Relaxed structures: monolayer MoSSe (Se side down) on VS2

The learned potential PET-MAD placed the sheet on the contact. DFT then relaxed the sheet and the contact's outer planes.

The sheet on a slab of the contact (MoS5SeV2), relaxed in r2SCAN+rVV10:
9
Lattice="3.2367 0 0 -1.6183 2.803 0 0 0 29.1946" pbc="T T F"
S 0 1.869 7.139
V 1.618 0.934 8.578
S 0 0 9.999
S 0.003 1.868 12.899
V 1.621 0.933 14.325
S -1.616 2.802 15.758
Se 1.624 0.933 18.911
Mo 0.006 1.867 20.601
S 1.624 0.933 22.124

The sheet on a slab of the contact (Mo12S64Se12V26), relaxed in r2SCAN+rVV10:
114
Lattice="0 11.2121 0 -9.71 -5.6061 0 0 0 29.7671" pbc="T T F"
S -9.212 -3.881 7.163
S -6.971 -1.725 7.163
S -1.743 -0.431 7.163
S -4.731 0.431 7.163
S -7.718 1.294 7.163
S -2.49 2.587 7.163
S -5.477 3.45 7.163
S -8.465 4.312 7.163
S -0.249 4.744 7.163
S -3.237 5.606 7.163
S -6.224 6.468 7.163
S -0.996 7.762 7.163
S -3.984 8.625 7.163
V -5.726 -3.019 8.646
V -8.714 -2.156 8.646
V -3.486 -0.862 8.646
V -6.473 0 8.646
V -9.461 0.863 8.646
V -1.245 1.294 8.646
V -4.233 2.156 8.646
V -7.22 3.019 8.646
V -1.992 4.312 8.646
V -4.98 5.175 8.646
V -7.967 6.037 8.646
V -2.739 7.331 8.646
V -0.498 9.487 8.646
S -7.469 -3.45 10.113
S -5.228 -1.294 10.113
S -8.216 -0.431 10.113
S 0 0 10.113
S -2.988 0.863 10.113
S -5.975 1.725 10.113
S -8.963 2.587 10.113
S -0.747 3.019 10.113
S -3.735 3.881 10.113
S -6.722 4.744 10.113
S -1.494 6.037 10.113
S -4.481 6.9 10.113
S -2.241 9.056 10.113
S -9.185 -3.892 13.087
S -6.949 -1.711 13.11
S -1.743 -0.435 13.06
S -4.73 0.459 13.078
S -7.735 1.314 13.114
S -2.485 2.577 13.083
S -5.489 3.465 13.088
S -8.473 4.318 13.088
S -0.248 4.723 13.117
S -3.246 5.585 13.091
S -6.21 6.471 13.089
S -1.023 7.749 13.088
S -3.983 8.625 13.082
V -5.654 -3.021 14.568
V -8.644 -2.195 14.559
V -3.483 -0.815 14.555
V -6.45 0.087 14.558
V -9.526 0.851 14.56
V -1.194 1.24 14.556
V -4.25 2.211 14.557
V -7.261 3.102 14.568
V -2.027 4.233 14.566
V -4.992 5.165 14.571
V -7.9 6.037 14.562
V -2.799 7.273 14.557
V -0.56 9.472 14.559
S -5.228 -1.269 16.023
S -8.213 -0.426 16.021
S -2.978 0.876 16.009
S -5.98 1.755 16.048
S -8.985 2.584 16.031
S -0.727 3.002 16.022
S -9.7 5.589 16.023
S -1.514 6.017 16.043
S -2.263 9.05 16.014
S -7.445 -3.453 16.057
S -3.734 3.88 16.072
S -6.723 4.748 16.085
S -4.487 6.898 16.077
Se -8.195 -2.164 19.406
Se -4.95 -2.175 19.416
Se -6.575 0.633 19.409
Se -3.344 0.633 19.426
Se -0.104 0.648 19.422
Se -4.964 3.44 19.414
Se -1.731 3.442 19.412
Se -8.189 3.451 19.412
Se -6.572 6.247 19.413
Se -3.335 6.24 19.413
Se -0.098 6.248 19.406
Se -1.711 9.05 19.424
Mo -8.192 -4.029 21.103
Mo -6.575 -1.233 21.099
Mo -3.338 -1.235 21.11
Mo -8.192 1.574 21.098
Mo -4.963 1.571 21.105
Mo -1.724 1.576 21.108
Mo -6.575 4.378 21.105
Mo -3.342 4.375 21.104
Mo -0.103 4.377 21.096
Mo -4.953 7.175 21.106
Mo -1.716 7.176 21.103
Mo -0.097 9.986 21.108
S -8.195 -2.16 22.623
S -4.959 -2.167 22.629
S -6.58 0.634 22.625
S -3.342 0.638 22.631
S -0.101 0.644 22.63
S -8.192 3.44 22.628
S -4.96 3.44 22.629
S -1.72 3.445 22.627
S -6.575 6.247 22.629
S -3.335 6.242 22.629
S -0.098 6.243 22.622
S -1.715 9.045 22.631
